Relaxed surfaces of KRbBi2O6 (Fm-3m)

Miller indices refer to the conventional cell with roughly a = 8.4 Å. A slab's termination, or an adsorbate's site, needn't be the most stable one. Unless it was free, the lattice is the bulk crystal's, which may come from another functional.

A (100) slab (6 Bi, 3 K, 18 O and 3 Rb atoms), relaxed in r2SCAN with the first 10 atoms held:
30
Lattice="5.9706 0 0 0 5.9706 0 0 0 26.4546" pbc="T T F"
Bi 2.985 0 12.172
O 1.493 1.493 12.172
O 4.478 1.493 12.172
Bi 0 2.985 12.172
O 1.493 4.478 12.172
O 4.478 4.478 12.172
Rb 0 0 14.283
O 2.985 0 14.283
O 0 2.985 14.283
K 2.985 2.985 14.283
O 1.48 1.48 7.834
O 4.49 1.48 7.834
O 1.48 4.49 7.834
O 4.49 4.49 7.834
Bi 2.985 0 7.992
Bi 0 2.985 7.992
Rb 2.985 2.985 10.042
K 0 0 10.056
O 2.985 0 10.053
O 0 2.985 10.053
Bi 2.985 0 16.394
O 1.497 1.497 16.371
O 4.473 1.497 16.371
Bi 0 2.985 16.394
O 1.497 4.473 16.371
O 4.473 4.473 16.371
K 0 0 18.376
O 2.985 0 18.418
O 0 2.985 18.418
Rb 2.985 2.985 18.618

A (210) slab (12 Bi, 6 K, 36 O and 6 Rb atoms), relaxed in r2SCAN with the first 20 atoms held:
60
Lattice="8.4437 0 0 -4.2218 9.4403 0 0 0 26.2844" pbc="T T F"
O 0 0.944 11.726
Bi 2.111 0.944 11.726
O 4.222 0.944 11.726
Bi 6.333 0.944 11.726
O -2.111 5.664 11.726
O 2.111 5.664 11.726
O 2.111 2.832 12.67
O 6.333 2.832 12.67
K 0 7.552 12.67
Rb 4.222 7.552 12.67
O 2.111 0 13.614
O 6.333 0 13.614
Bi -2.111 4.72 13.614
O 0 4.72 13.614
Bi 2.111 4.72 13.614
O 4.222 4.72 13.614
K 0 1.888 14.558
Rb 4.222 1.888 14.558
O -2.111 6.608 14.558
O 2.111 6.608 14.558
O 4.222 2.636 7.588
O 0 2.662 7.635
Bi 2.12 2.919 8.053
Bi 6.323 2.919 8.053
O -2.183 7.594 8.127
O 2.183 7.594 8.127
Rb 0 9.262 8.677
K 4.222 9.264 8.88
O 2.2 4.603 9.132
O 6.244 4.603 9.132
O 2.094 1.702 9.71
O 6.35 1.702 9.71
Bi -2.114 6.595 9.84
Bi 2.114 6.595 9.84
O 0 6.56 9.992
O 4.222 6.59 10.037
Rb 0 3.765 10.835
K 4.222 3.815 10.901
O -2.079 8.507 10.86
O 2.079 8.507 10.86
O 2.063 3.698 15.43
O 6.381 3.698 15.43
Bi -2.118 8.487 15.475
Bi 2.118 8.487 15.475
O 0 8.595 15.494
O 4.222 8.677 15.507
O 2.121 0.933 16.762
O 6.323 0.933 16.762
Rb 0 5.753 16.799
K 4.222 5.793 16.836
Bi 2.11 2.892 17.312
Bi 6.333 2.892 17.312
O -2.124 7.677 17.312
O 2.124 7.677 17.312
O 4.222 2.542 17.553
O 0 2.586 17.571
K 0 9.236 18.155
O 2.179 4.507 18.409
O 6.265 4.507 18.409
Rb 4.222 9.215 18.41

A (211) slab (12 Bi, 6 K, 36 O and 6 Rb atoms), relaxed in r2SCAN with the first 24 atoms held:
60
Lattice="5.9706 0 0 0 14.6249 0 0 0 26.2414" pbc="T T F"
O 1.493 2.437 11.397
O 4.478 2.437 11.397
O 1.493 9.75 11.397
O 4.478 9.75 11.397
K 0 0 12.259
O 2.985 0 12.259
Bi 0 3.656 12.259
Rb 0 7.312 12.259
O 2.985 7.312 12.259
Bi 0 10.969 12.259
O 1.493 4.875 13.121
O 4.478 4.875 13.121
O 1.493 12.187 13.121
O 4.478 12.187 13.121
O 0 2.437 13.982
Rb 2.985 2.437 13.982
Bi 2.985 6.094 13.982
O 0 9.75 13.982
K 2.985 9.75 13.982
Bi 2.985 13.406 13.982
O 1.493 0 14.844
O 4.478 0 14.844
O 1.493 7.312 14.844
O 4.478 7.312 14.844
O 0.032 5.173 7.331
O 5.777 12.389 7.379
Rb 5.964 2.526 8.426
K 5.894 9.908 8.588
O 2.858 9.672 8.915
O 2.988 2.434 8.95
Bi 0.087 6.168 8.984
Bi 0.026 13.462 8.971
O 1.679 14.49 9.437
O 1.843 6.915 9.634
O 4.768 7.583 9.567
O 4.618 0.061 9.728
O 5.832 4.748 10.435
O 0.028 12.055 10.441
Bi 2.992 1.235 10.533
Bi 2.996 8.522 10.525
Rb 3.011 12.092 10.475
K 3.014 4.693 10.615
K 0.029 5.057 15.626
Bi 0.011 1.228 15.717
Bi 0.006 8.515 15.708
O 2.847 5.002 15.807
Rb 0.026 12.283 15.767
O 3.013 12.319 15.8
O 1.633 9.689 16.513
O 4.828 2.834 16.608
O 1.783 2.167 16.674
O 4.664 9.885 16.804
O 5.843 0.078 17.326
Bi 3.073 3.582 17.258
O 0.002 7.316 17.291
Bi 3.012 10.913 17.271
K 2.909 14.467 17.654
Rb 2.978 7.224 17.815
O 3.017 4.577 18.911
O 2.791 11.986 18.862

A (110) slab (8 Bi, 4 K, 24 O and 4 Rb atoms), relaxed in r2SCAN with the first 16 atoms held:
40
Lattice="5.9706 0 0 0 8.4437 0 0 0 27.8412" pbc="T T F"
O 0 0 12.428
Rb 2.985 0 12.428
Bi 0 2.111 12.428
O 0 4.222 12.428
K 2.985 4.222 12.428
Bi 0 6.333 12.428
O 1.493 2.111 13.921
O 4.478 2.111 13.921
O 1.493 6.333 13.921
O 4.478 6.333 13.921
K 0 0 15.413
O 2.985 0 15.413
Bi 2.985 2.111 15.413
Rb 0 4.222 15.413
O 2.985 4.222 15.413
Bi 2.985 6.333 15.413
O 1.699 1.972 8.055
O 1.699 6.471 8.055
Rb 0.119 4.222 8.825
K 0.158 0 9.263
O 3.153 4.222 9.313
O 3.407 0 9.549
Bi 2.955 2.101 9.55
Bi 2.955 6.343 9.55
O 4.712 2.225 10.647
O 4.712 6.219 10.647
O 1.63 2.14 11.106
O 1.63 6.303 11.106
O 4.615 2.082 16.735
O 4.615 6.362 16.735
O 1.727 1.997 17.194
O 1.727 6.446 17.194
Bi 5.941 2.121 18.291
O 0.421 4.222 18.292
Bi 5.941 6.322 18.291
O 0.167 0 18.528
K 3.143 4.222 18.578
Rb 3.104 0 19.017
O 4.684 2.249 19.787
O 4.684 6.194 19.787
